Relaxed structures from a DFT study of an adatom of Pd on free-standing monolayer 2H-MoS2

They can include metastable forms and reference structures, such as a clean host or a free molecule. Learned potentials proposed many of the starting structures, and made any amorphous part.

A slab (Mo36PdS72, charge -1, net moment 1 μB), relaxed in r2SCAN+rVV10:
109
Lattice="19.0338 0 0 -9.5169 16.4837 0 0 0 19" pbc="T T F"
S 3.166 1.827 7.308
S 6.341 1.831 7.282
S 9.518 1.833 7.273
S 12.694 1.831 7.282
S 15.868 1.827 7.308
S -1.586 4.57 7.29
S 1.587 4.57 7.29
S 4.758 4.574 7.282
S 7.93 4.577 7.273
S 11.105 4.577 7.274
S 14.277 4.574 7.282
S -3.172 7.323 7.272
S 0 7.322 7.273
S 3.173 7.323 7.271
S 6.348 7.324 7.273
S 9.518 7.327 7.274
S 12.687 7.324 7.273
S -4.761 10.075 7.273
S -1.588 10.072 7.267
S 1.588 10.072 7.266
S 4.762 10.075 7.272
S 7.935 10.077 7.283
S 11.101 10.077 7.284
S -6.351 12.825 7.293
S -3.176 12.823 7.276
S 0 12.822 7.267
S 3.177 12.822 7.275
S 6.352 12.824 7.292
S 9.517 12.828 7.31
S -4.766 15.571 7.292
S -1.588 15.568 7.273
S 1.59 15.569 7.272
S 4.766 15.571 7.292
S 0 1.806 7.359
S -7.952 15.58 7.361
S 7.953 15.58 7.36
Mo 6.351 -0.002 8.835
Mo 9.517 -0.001 8.825
Mo 12.684 -0.002 8.834
Mo 4.763 2.749 8.846
Mo 7.932 2.747 8.829
Mo 11.103 2.747 8.829
Mo 14.272 2.749 8.846
Mo -3.174 5.5 8.833
Mo 0.001 5.499 8.839
Mo 3.175 5.5 8.833
Mo 6.347 5.494 8.828
Mo 9.518 5.494 8.826
Mo 12.689 5.495 8.829
Mo -4.758 8.242 8.825
Mo -1.586 8.243 8.823
Mo 1.587 8.243 8.822
Mo 4.759 8.241 8.824
Mo 7.931 8.24 8.829
Mo 11.103 8.24 8.83
Mo -6.34 10.984 8.836
Mo -3.171 10.987 8.824
Mo 0.001 10.989 8.819
Mo 3.171 10.987 8.823
Mo 6.341 10.984 8.835
Mo 9.517 10.984 8.848
Mo -4.754 13.734 8.842
Mo -1.584 13.735 8.824
Mo 1.585 13.735 8.824
Mo 4.755 13.733 8.841
Mo 0 0 8.932
Mo 3.191 0 8.87
Mo 15.843 0 8.87
Mo -1.596 2.763 8.869
Mo 1.596 2.763 8.868
Mo -7.922 13.72 8.871
Mo 7.922 13.72 8.87
S 3.185 1.839 10.413
S 6.356 1.831 10.389
S 9.518 1.831 10.38
S 12.679 1.831 10.389
S 15.849 1.839 10.414
S -1.595 4.608 10.401
S 1.596 4.608 10.401
S 4.764 4.588 10.388
S 7.933 4.579 10.381
S 11.102 4.579 10.381
S 14.271 4.588 10.389
S -3.172 7.334 10.38
S 0.001 7.338 10.381
S 3.173 7.334 10.379
S 6.345 7.325 10.38
S 9.517 7.324 10.381
S 12.69 7.325 10.38
S -4.751 10.068 10.381
S -1.584 10.073 10.375
S 1.585 10.073 10.374
S 4.751 10.068 10.38
S 7.925 10.063 10.39
S 11.109 10.063 10.39
S -6.324 12.798 10.404
S -3.161 12.814 10.383
S 0.001 12.818 10.375
S 3.162 12.813 10.382
S 6.324 12.797 10.403
S 9.517 12.806 10.415
S -4.728 15.562 10.403
S -1.578 15.563 10.381
S 1.58 15.563 10.381
S 4.729 15.561 10.403
S 0.001 1.95 10.475
S -7.83 15.51 10.477
S 7.83 15.509 10.476
Pd -0.002 0.004 11.734

A slab (Mo36PdS72, charge -1, net moment 1 μB), relaxed in r2SCAN+rVV10:
109
Lattice="19.0338 0 0 -9.5169 16.4837 0 0 0 19" pbc="T T F"
S -0.003 1.83 7.242
S 3.176 1.827 7.207
S 6.347 1.828 7.2
S 9.516 1.828 7.2
S 12.686 1.827 7.207
S 15.865 1.83 7.243
S -1.586 4.565 7.226
S 1.586 4.583 7.207
S 4.757 4.579 7.199
S 7.931 4.576 7.196
S 11.105 4.578 7.199
S 14.276 4.584 7.207
S -3.169 7.322 7.21
S -0.003 7.322 7.21
S 3.17 7.328 7.2
S 6.345 7.327 7.195
S 9.518 7.327 7.196
S 12.692 7.328 7.2
S -4.757 10.074 7.205
S -1.586 10.071 7.207
S 1.585 10.074 7.205
S 4.754 10.074 7.2
S 7.931 10.073 7.199
S 11.108 10.074 7.2
S -6.346 12.824 7.21
S -3.172 12.821 7.207
S 0.001 12.821 7.207
S 3.175 12.824 7.21
S 6.341 12.819 7.206
S 9.521 12.819 7.207
S -7.94 15.574 7.227
S -4.764 15.568 7.21
S -1.586 15.565 7.205
S 1.592 15.568 7.21
S 4.769 15.574 7.227
S 7.931 15.569 7.243
Mo 6.346 5.495 8.749
Mo 9.516 5.495 8.749
Mo 7.931 8.24 8.749
Mo 3.174 0 8.77
Mo 6.346 -0.001 8.758
Mo 9.516 -0.001 8.758
Mo 12.689 0 8.77
Mo 4.765 2.747 8.755
Mo 7.931 2.747 8.752
Mo 11.098 2.747 8.755
Mo -1.586 2.752 8.794
Mo 1.606 2.759 8.761
Mo 14.256 2.759 8.761
Mo -3.172 5.495 8.769
Mo 0.001 5.495 8.769
Mo 3.176 5.5 8.755
Mo 12.687 5.5 8.755
Mo -4.758 8.242 8.758
Mo -1.586 8.242 8.762
Mo 1.587 8.242 8.758
Mo 4.759 8.242 8.751
Mo 11.104 8.242 8.752
Mo -6.343 10.988 8.758
Mo -3.171 10.989 8.76
Mo 0 10.989 8.76
Mo 3.172 10.988 8.758
Mo 6.342 10.983 8.754
Mo 9.52 10.983 8.755
Mo -7.93 13.735 8.769
Mo -4.757 13.736 8.763
Mo -1.586 13.736 8.76
Mo 1.586 13.736 8.763
Mo 4.759 13.735 8.769
Mo 7.931 13.711 8.761
Mo -9.512 16.481 8.794
Mo 6.34 16.481 8.794
S 3.187 1.836 10.316
S 6.35 1.833 10.309
S 9.512 1.833 10.309
S 12.675 1.836 10.316
S -1.586 4.588 10.334
S 1.6 4.589 10.316
S 4.764 4.582 10.305
S 7.931 4.579 10.303
S 11.099 4.582 10.305
S 14.263 4.59 10.316
S -3.173 7.331 10.317
S 0.002 7.331 10.317
S 3.176 7.328 10.309
S 6.347 7.325 10.303
S 9.515 7.326 10.303
S 12.686 7.328 10.309
S -4.759 10.073 10.312
S -1.586 10.073 10.314
S 1.588 10.073 10.312
S 4.757 10.069 10.309
S 7.931 10.066 10.305
S 11.105 10.069 10.309
S -6.341 12.815 10.317
S -3.17 12.82 10.314
S -0.001 12.82 10.314
S 3.169 12.815 10.317
S 6.343 12.804 10.316
S 9.519 12.805 10.316
S -7.921 15.563 10.334
S -4.754 15.568 10.317
S -1.586 15.567 10.312
S 1.582 15.567 10.317
S 4.749 15.563 10.334
S 0.035 1.853 10.357
S 15.828 1.853 10.357
S 7.931 15.525 10.356
Pd 17.449 0.912 11.805

A slab (Mo36PdS72, charge -2), relaxed in r2SCAN+rVV10:
109
Lattice="19.0338 0 0 -9.5169 16.4837 0 0 0 19" pbc="T T F"
S 3.166 1.827 7.308
S 6.339 1.831 7.285
S 9.515 1.832 7.276
S 12.692 1.831 7.284
S 15.866 1.827 7.306
S -1.587 4.572 7.291
S 1.584 4.571 7.292
S 4.756 4.573 7.284
S 7.929 4.577 7.277
S 11.102 4.577 7.277
S 14.275 4.573 7.283
S -3.174 7.323 7.274
S -0.001 7.321 7.276
S 3.171 7.322 7.274
S 6.345 7.323 7.276
S 9.515 7.325 7.277
S 12.686 7.324 7.275
S -4.762 10.073 7.275
S -1.588 10.072 7.27
S 1.586 10.072 7.27
S 4.759 10.072 7.274
S 7.933 10.075 7.284
S 11.099 10.075 7.284
S -6.351 12.823 7.292
S -3.177 12.821 7.277
S -0.001 12.82 7.271
S 3.174 12.821 7.276
S 6.348 12.823 7.291
S 9.516 12.825 7.307
S -4.765 15.569 7.292
S -1.589 15.568 7.275
S 1.586 15.568 7.274
S 4.763 15.569 7.291
S -0.001 1.807 7.357
S -7.952 15.578 7.358
S 7.95 15.578 7.357
Mo 9.515 -0.001 8.825
Mo 4.76 2.748 8.845
Mo 7.93 2.746 8.83
Mo 11.101 2.746 8.829
Mo 14.271 2.748 8.844
Mo -3.176 5.499 8.833
Mo -0.001 5.499 8.839
Mo 3.173 5.499 8.834
Mo 6.344 5.494 8.83
Mo 9.516 5.493 8.827
Mo 12.687 5.494 8.829
Mo -1.588 8.242 8.824
Mo 1.585 8.242 8.824
Mo 4.757 8.24 8.825
Mo 7.929 8.239 8.829
Mo 11.102 8.239 8.829
Mo 14.274 8.24 8.825
Mo -6.342 10.983 8.834
Mo -3.172 10.987 8.824
Mo -0.001 10.988 8.821
Mo 3.17 10.987 8.824
Mo 6.34 10.983 8.833
Mo 9.515 10.984 8.845
Mo -4.755 13.732 8.84
Mo -1.586 13.734 8.825
Mo 1.583 13.734 8.824
Mo 4.753 13.732 8.839
Mo -3.168 16.481 8.834
Mo 3.165 16.482 8.833
Mo -0.001 -0.001 8.924
Mo 3.191 0 8.867
Mo 15.84 0 8.865
Mo 1.596 2.762 8.866
Mo 17.436 2.762 8.865
Mo 7.921 13.717 8.866
Mo 11.11 13.717 8.866
S 3.183 1.837 10.409
S 6.353 1.83 10.387
S 9.516 1.829 10.379
S 12.678 1.83 10.386
S 15.848 1.837 10.408
S -1.596 4.606 10.398
S 1.593 4.606 10.398
S 4.762 4.586 10.387
S 7.931 4.578 10.38
S 11.1 4.578 10.379
S 14.269 4.586 10.386
S -3.174 7.333 10.378
S -0.001 7.336 10.38
S 3.172 7.333 10.379
S 6.342 7.325 10.379
S 9.516 7.323 10.379
S 12.689 7.325 10.378
S -4.753 10.067 10.379
S -1.585 10.073 10.374
S 1.583 10.073 10.374
S 4.751 10.067 10.378
S 7.924 10.064 10.386
S 11.106 10.063 10.387
S -6.326 12.797 10.399
S -3.164 12.813 10.38
S -0.001 12.817 10.374
S 3.161 12.814 10.379
S 6.323 12.797 10.398
S 9.515 12.805 10.409
S -4.731 15.56 10.399
S -1.58 15.563 10.379
S 1.578 15.563 10.379
S 4.728 15.56 10.398
S -0.002 1.944 10.467
S -7.834 15.51 10.467
S 7.83 15.51 10.467
Pd 19.031 -0.002 11.73

A slab (Mo36PdS72, charge -2), relaxed in r2SCAN+rVV10:
109
Lattice="19.0338 0 0 -9.5169 16.4837 0 0 0 19" pbc="T T F"
S -0.001 1.831 7.25
S 3.177 1.828 7.213
S 6.347 1.828 7.207
S 9.516 1.828 7.207
S 12.686 1.828 7.213
S -1.586 4.566 7.235
S 1.586 4.584 7.214
S 4.759 4.578 7.207
S 7.932 4.577 7.204
S 11.104 4.578 7.207
S 14.277 4.585 7.215
S -3.169 7.321 7.218
S -0.002 7.321 7.218
S 3.171 7.329 7.207
S 6.344 7.326 7.203
S 9.519 7.326 7.203
S 12.692 7.329 7.208
S -4.756 10.073 7.212
S -1.585 10.072 7.215
S 1.585 10.074 7.212
S 4.755 10.073 7.207
S 7.931 10.073 7.205
S 11.108 10.073 7.207
S -6.345 12.824 7.216
S -3.172 12.82 7.213
S 0.002 12.82 7.213
S 3.175 12.824 7.216
S 6.341 12.818 7.212
S 9.523 12.818 7.212
S -7.941 15.574 7.233
S -4.762 15.568 7.217
S -1.585 15.565 7.212
S 1.591 15.568 7.216
S 4.77 15.574 7.233
S 7.932 15.57 7.249
S 15.864 1.831 7.25
Mo 3.175 0 8.773
Mo 6.346 -0.001 8.763
Mo 9.517 -0.001 8.763
Mo 12.689 0 8.773
Mo 4.766 2.747 8.76
Mo 7.932 2.747 8.757
Mo 11.097 2.746 8.76
Mo -1.585 2.751 8.8
Mo 1.609 2.76 8.766
Mo 14.254 2.761 8.767
Mo -3.173 5.495 8.776
Mo 0.002 5.495 8.775
Mo 3.176 5.5 8.76
Mo 6.347 5.495 8.755
Mo 9.516 5.495 8.755
Mo 12.687 5.5 8.761
Mo -4.757 8.242 8.764
Mo -1.585 8.242 8.768
Mo 1.587 8.242 8.764
Mo 4.759 8.242 8.757
Mo 7.931 8.24 8.754
Mo 11.104 8.242 8.757
Mo -6.343 10.988 8.763
Mo -3.171 10.989 8.765
Mo 0 10.989 8.764
Mo 3.172 10.989 8.762
Mo 6.342 10.983 8.758
Mo 9.521 10.983 8.758
Mo -7.93 13.734 8.773
Mo -4.757 13.736 8.766
Mo -1.585 13.735 8.764
Mo 1.586 13.736 8.766
Mo 4.759 13.735 8.773
Mo 7.932 13.711 8.764
Mo -9.512 16.481 8.798
Mo 6.341 16.481 8.798
S 3.189 1.836 10.318
S 6.35 1.832 10.312
S 9.513 1.832 10.312
S 12.674 1.836 10.319
S -1.585 4.588 10.338
S 1.6 4.589 10.319
S 4.765 4.581 10.308
S 7.931 4.58 10.306
S 11.098 4.581 10.309
S 14.263 4.59 10.319
S -3.173 7.331 10.321
S 0.003 7.33 10.32
S 3.177 7.329 10.312
S 6.346 7.325 10.306
S 9.516 7.325 10.307
S 12.686 7.33 10.313
S -4.758 10.074 10.315
S -1.585 10.075 10.317
S 1.587 10.074 10.315
S 4.758 10.069 10.311
S 7.931 10.067 10.307
S 11.105 10.069 10.311
S -6.341 12.816 10.319
S -3.17 12.82 10.316
S 0 12.82 10.316
S 3.17 12.817 10.318
S 6.342 12.804 10.317
S 9.521 12.804 10.317
S -7.921 15.562 10.335
S -4.753 15.567 10.318
S -1.585 15.567 10.314
S 1.582 15.567 10.318
S 4.751 15.562 10.335
S 0.041 1.853 10.358
S 15.822 1.853 10.358
S 7.932 15.521 10.355
Pd 17.45 0.913 11.797

A slab (Mo36PdS72, charge -2, net moment 2 μB), relaxed in r2SCAN+rVV10:
109
Lattice="19.0338 0 0 -9.5169 16.4837 0 0 0 19" pbc="T T F"
S 3.168 1.827 7.308
S 6.34 1.831 7.287
S 9.517 1.832 7.278
S 12.693 1.832 7.286
S 15.866 1.828 7.307
S -1.586 4.572 7.292
S 1.586 4.572 7.292
S 4.758 4.573 7.286
S 7.931 4.577 7.28
S 11.103 4.578 7.28
S 14.276 4.574 7.286
S -3.173 7.324 7.277
S 0 7.321 7.278
S 3.173 7.323 7.276
S 6.347 7.324 7.278
S 9.517 7.325 7.28
S 12.688 7.324 7.279
S -4.76 10.073 7.278
S -1.587 10.072 7.273
S 1.586 10.072 7.272
S 4.76 10.073 7.276
S 7.935 10.075 7.286
S 11.1 10.075 7.287
S -6.349 12.823 7.294
S -3.176 12.822 7.28
S 0 12.82 7.272
S 3.175 12.822 7.278
S 6.349 12.822 7.292
S 9.517 12.824 7.308
S -4.764 15.569 7.294
S -1.588 15.568 7.278
S 1.587 15.568 7.276
S 4.763 15.569 7.292
S 0 1.806 7.356
S -7.951 15.578 7.358
S 7.951 15.578 7.357
Mo 9.517 -0.002 8.827
Mo 4.763 2.748 8.846
Mo 7.932 2.747 8.832
Mo 11.102 2.747 8.832
Mo 14.272 2.749 8.845
Mo -3.174 5.499 8.835
Mo 0.001 5.498 8.839
Mo 3.174 5.499 8.835
Mo 6.346 5.494 8.832
Mo 9.517 5.493 8.831
Mo 12.688 5.494 8.832
Mo -4.758 8.241 8.828
Mo -1.586 8.243 8.826
Mo 1.587 8.243 8.825
Mo 4.758 8.241 8.827
Mo 7.931 8.239 8.832
Mo 11.103 8.239 8.833
Mo -6.341 10.984 8.837
Mo -3.171 10.987 8.827
Mo 0 10.988 8.823
Mo 3.171 10.987 8.825
Mo 6.341 10.984 8.835
Mo 9.517 10.983 8.847
Mo -4.754 13.733 8.842
Mo -1.584 13.734 8.827
Mo 1.584 13.735 8.826
Mo 4.754 13.733 8.84
Mo -3.167 16.482 8.836
Mo 3.167 16.482 8.835
Mo -0.001 -0.001 8.924
Mo 3.191 0 8.867
Mo 15.842 0 8.865
Mo 1.596 2.763 8.865
Mo 17.437 2.762 8.865
Mo 7.922 13.717 8.866
Mo 11.111 13.718 8.867
S 3.184 1.837 10.409
S 6.354 1.83 10.389
S 9.517 1.829 10.381
S 12.681 1.83 10.388
S 15.849 1.837 10.408
S -1.594 4.605 10.398
S 1.594 4.606 10.399
S 4.763 4.586 10.388
S 7.932 4.578 10.383
S 11.102 4.579 10.383
S 14.272 4.585 10.388
S -3.172 7.333 10.38
S 0 7.335 10.381
S 3.173 7.333 10.38
S 6.343 7.325 10.381
S 9.517 7.323 10.383
S 12.69 7.325 10.382
S -4.752 10.068 10.382
S -1.583 10.073 10.376
S 1.584 10.073 10.375
S 4.752 10.068 10.38
S 7.926 10.064 10.389
S 11.107 10.064 10.39
S -6.325 12.799 10.401
S -3.163 12.814 10.383
S 0.001 12.817 10.376
S 3.163 12.814 10.381
S 6.324 12.798 10.399
S 9.516 12.806 10.41
S -4.731 15.561 10.401
S -1.579 15.564 10.381
S 1.58 15.563 10.38
S 4.73 15.56 10.398
S 0 1.945 10.466
S -7.834 15.511 10.468
S 7.831 15.509 10.466
Pd 19.03 0.001 11.728

A slab (Mo36PdS72, charge +1, net moment 1 μB), relaxed in rev-vdW-DF2:
109
Lattice="19.0201 0 0 -9.5101 16.4719 0 0 0 19" pbc="T T F"
S 9.51 1.834 7.241
S 7.925 4.576 7.242
S 11.094 4.576 7.242
S -3.172 7.32 7.241
S 0 7.319 7.243
S 3.172 7.32 7.241
S 6.343 7.319 7.242
S 9.51 7.321 7.242
S 12.677 7.319 7.241
S -4.757 10.065 7.241
S -1.586 10.066 7.235
S 1.586 10.066 7.235
S 4.756 10.065 7.241
S -3.173 12.813 7.242
S 0 12.813 7.235
S 3.172 12.813 7.243
S -1.585 15.559 7.241
S 1.584 15.559 7.241
S 0 1.808 7.346
S 3.166 1.828 7.284
S 6.337 1.833 7.253
S 12.682 1.833 7.254
S 15.853 1.828 7.285
S -1.586 4.573 7.266
S 1.585 4.573 7.266
S 4.756 4.572 7.254
S 14.264 4.572 7.253
S 7.928 10.067 7.254
S 11.091 10.067 7.254
S -6.343 12.812 7.266
S 6.342 12.812 7.267
S 9.51 12.815 7.285
S -7.945 15.568 7.346
S -4.757 15.559 7.266
S 4.757 15.559 7.267
S 7.944 15.568 7.346
Mo 6.351 0.001 8.819
Mo 9.51 0.002 8.808
Mo 12.668 0.001 8.819
Mo 4.761 2.749 8.833
Mo 7.928 2.748 8.813
Mo 11.092 2.748 8.813
Mo 14.258 2.749 8.833
Mo -3.177 5.5 8.819
Mo 0 5.502 8.826
Mo 3.176 5.5 8.819
Mo 6.343 5.492 8.813
Mo 9.51 5.491 8.81
Mo 12.676 5.492 8.813
Mo -1.586 8.239 8.806
Mo 1.586 8.239 8.807
Mo 4.756 8.235 8.808
Mo 7.925 8.232 8.813
Mo 11.094 8.232 8.813
Mo 14.263 8.235 8.808
Mo -6.335 10.971 8.819
Mo -3.168 10.979 8.806
Mo 0 10.982 8.802
Mo 3.167 10.979 8.807
Mo 6.335 10.971 8.82
Mo 9.51 10.974 8.833
Mo -4.746 13.721 8.826
Mo -1.582 13.726 8.806
Mo 1.582 13.726 8.807
Mo 4.745 13.721 8.827
Mo -0.001 0 8.946
Mo 3.196 0 8.86
Mo 15.823 0 8.86
Mo -1.599 2.769 8.86
Mo 1.598 2.769 8.86
Mo -7.912 13.704 8.86
Mo 7.911 13.703 8.86
S 3.191 1.843 10.414
S 6.356 1.832 10.389
S 9.51 1.83 10.38
S 12.664 1.832 10.389
S 15.828 1.843 10.414
S -1.598 4.619 10.402
S 1.597 4.619 10.402
S 4.764 4.589 10.389
S 7.928 4.578 10.38
S 11.091 4.578 10.38
S 14.255 4.589 10.389
S -3.173 7.334 10.38
S -0.001 7.339 10.381
S 3.172 7.334 10.38
S 6.34 7.321 10.38
S 9.51 7.317 10.38
S 12.68 7.321 10.38
S -4.746 10.058 10.38
S -1.582 10.068 10.373
S 1.581 10.068 10.373
S 4.745 10.058 10.38
S 7.918 10.052 10.389
S 11.101 10.052 10.389
S -6.309 12.779 10.402
S -3.155 12.803 10.381
S -0.001 12.808 10.373
S 3.154 12.803 10.382
S 6.309 12.779 10.403
S 9.51 12.787 10.415
S -4.712 15.546 10.402
S 4.711 15.546 10.402
S -1.573 15.553 10.38
S 1.572 15.553 10.38
S 0 1.954 10.455
S -7.818 15.495 10.456
S 7.817 15.495 10.456
Pd -0.001 0 11.765

A slab (Mo36PdS72), relaxed in rev-vdW-DF2:
109
Lattice="19.0201 0 0 -9.5101 16.4719 0 0 0 19" pbc="T T F"
S 9.51 1.832 7.248
S 11.096 4.575 7.249
S -3.17 7.319 7.248
S 3.171 7.319 7.25
S 12.679 7.32 7.249
S -4.757 10.067 7.248
S -1.585 10.065 7.244
S 1.586 10.065 7.245
S -3.174 12.813 7.25
S 0.001 12.812 7.244
S -1.586 15.558 7.247
S 1.587 15.557 7.248
S 0 1.801 7.338
S 3.165 1.827 7.281
S 6.335 1.831 7.257
S 12.685 1.831 7.256
S 15.856 1.827 7.281
S -1.583 4.568 7.266
S 1.585 4.568 7.267
S 4.754 4.571 7.258
S 7.924 4.576 7.25
S 14.267 4.571 7.257
S 0.001 7.316 7.251
S 6.341 7.32 7.251
S 9.51 7.322 7.25
S 4.757 10.067 7.25
S 7.928 10.07 7.259
S 11.091 10.07 7.258
S -6.346 12.816 7.266
S 3.175 12.813 7.251
S 6.346 12.816 7.268
S 9.51 12.817 7.282
S -7.95 15.571 7.337
S -4.762 15.559 7.266
S 4.762 15.559 7.266
S 7.951 15.571 7.338
Mo 6.346 -0.001 8.823
Mo 9.51 0 8.814
Mo 12.674 -0.001 8.823
Mo 4.759 2.747 8.835
Mo 7.927 2.746 8.819
Mo 11.094 2.746 8.818
Mo 14.261 2.747 8.834
Mo -3.172 5.496 8.823
Mo 0 5.496 8.831
Mo 3.173 5.496 8.825
Mo 6.341 5.491 8.82
Mo 9.51 5.49 8.817
Mo 12.679 5.491 8.818
Mo -4.755 8.236 8.815
Mo -1.585 8.238 8.815
Mo 1.585 8.238 8.816
Mo 4.755 8.236 8.817
Mo 7.925 8.234 8.821
Mo 11.095 8.234 8.819
Mo -6.336 10.976 8.824
Mo -3.168 10.98 8.814
Mo 0 10.981 8.812
Mo 3.169 10.98 8.816
Mo 6.337 10.976 8.826
Mo 9.51 10.977 8.836
Mo -4.75 13.724 8.829
Mo -1.583 13.726 8.814
Mo 1.584 13.726 8.815
Mo 4.751 13.724 8.831
Mo 0 0 8.931
Mo 3.189 0.001 8.857
Mo 15.831 0.001 8.858
Mo -1.595 2.761 8.857
Mo 1.596 2.761 8.858
Mo -7.916 13.709 8.858
Mo 7.917 13.71 8.859
S 3.185 1.838 10.416
S 6.351 1.83 10.393
S 9.511 1.829 10.384
S 12.67 1.831 10.392
S 15.836 1.839 10.416
S -1.594 4.605 10.406
S 1.594 4.604 10.407
S 4.761 4.583 10.394
S 7.928 4.576 10.386
S 11.094 4.576 10.385
S 14.26 4.584 10.392
S -3.171 7.329 10.385
S 0 7.332 10.388
S 3.171 7.329 10.387
S 6.339 7.321 10.387
S 9.511 7.318 10.386
S 12.682 7.321 10.385
S -4.748 10.061 10.385
S -1.583 10.067 10.381
S 1.583 10.068 10.383
S 4.749 10.061 10.388
S 7.921 10.057 10.395
S 11.101 10.057 10.393
S -6.318 12.789 10.406
S -3.16 12.806 10.386
S 0 12.809 10.381
S 3.16 12.806 10.388
S 6.319 12.789 10.407
S 9.511 12.795 10.417
S -4.724 15.55 10.405
S -1.577 15.553 10.385
S 1.577 15.554 10.385
S 4.725 15.55 10.406
S 0 1.952 10.48
S -7.818 15.495 10.48
S 7.819 15.496 10.481
Pd 0 0 11.756
